Relaxed point defects in Ba2Zn2P3 (C2/m)

Each is one defect in a periodic cell, named by the atoms that it adds and removes. Nearby atoms may have rearranged, and its site needn't be the most stable one. Unless it was free, the lattice is the bulk crystal's, which may come from another functional.

One interstitial Na atom (Ba20NaP30Zn20), relaxed in r2SCAN+rVV10 with the lattice free:
71
Lattice="-7.1585 0 9.55 -8.2907 -10.6906 -0.0717 10.5549 10.6906 19.3151" pbc="T T T"
Zn -1.896 -2.141 1.729
P -7.935 -8.57 2.56
P -3.795 -2.141 3.67
Ba -1.382 -0.009 4.297
Ba -5.726 -4.263 5.24
P -3.329 -2.141 5.88
P -7.491 -6.359 6.87
Zn -5.237 -6.406 7.81
Zn -5.229 -2.141 7.823
Ba -10.451 -6.41 7.921
Ba -2.155 -0.009 7.972
Zn -7.545 -4.254 8.21
Zn 0.714 2.296 8.191
P -5.121 -4.283 9.061
P -5.111 -0.009 9.064
P -9.162 -4.283 10.04
P -0.846 -2.148 10.122
P -0.846 2.13 10.122
Zn -6.739 -4.254 10.891
Zn -6.733 -0.009 10.892
Ba -12.141 -8.553 11.091
Zn 1.584 2.297 11.052
Ba -3.85 -2.156 11.162
Zn -9.047 -6.406 11.291
Ba 4.459 4.281 11.251
Zn -0.89 -0.009 11.53
P -6.803 -2.139 12.182
P 1.499 4.331 12.302
P -10.945 -6.422 13.219
P -2.691 -0.009 13.295
P 5.637 6.403 13.362
Ba -8.557 -4.262 13.861
Ba -0.237 -2.183 13.971
Ba -0.237 2.165 13.97
Ba -4.624 -2.183 14.824
Ba -4.623 2.165 14.824
Ba 3.697 4.244 14.933
P -10.497 -6.422 15.432
P -2.169 -0.009 15.499
P 6.084 6.403 15.576
P -6.359 -4.349 16.493
P -6.324 -0.009 16.478
P 1.942 2.121 16.612
Zn -3.969 -0.01 17.264
Ba -9.319 -4.299 17.543
Zn 4.187 6.387 17.503
Ba -1.01 2.138 17.632
Zn -6.443 -2.314 17.743
Ba 7.281 8.534 17.704
Zn 1.873 -0.009 17.903
Zn 1.878 4.235 17.903
P -4.014 -2.148 18.672
P -4.014 2.13 18.672
P 4.302 4.265 18.755
Na -6.01 -0.008 19.172
P 0.251 -0.009 19.73
P 0.26 4.265 19.733
Zn -5.574 -2.313 20.603
Zn 2.685 4.235 20.584
Ba -2.705 -0.009 20.822
Ba 5.591 6.392 20.873
Zn 0.368 2.123 20.971
Zn 0.377 6.388 20.984
P -5.694 -0.009 21.867
P 2.631 6.341 21.923
P -1.531 2.123 22.914
Ba 0.866 4.244 23.554
Ba -3.478 -0.009 24.497
P -1.065 2.123 25.124
P 3.074 8.551 26.234
Zn -2.964 2.123 27.066
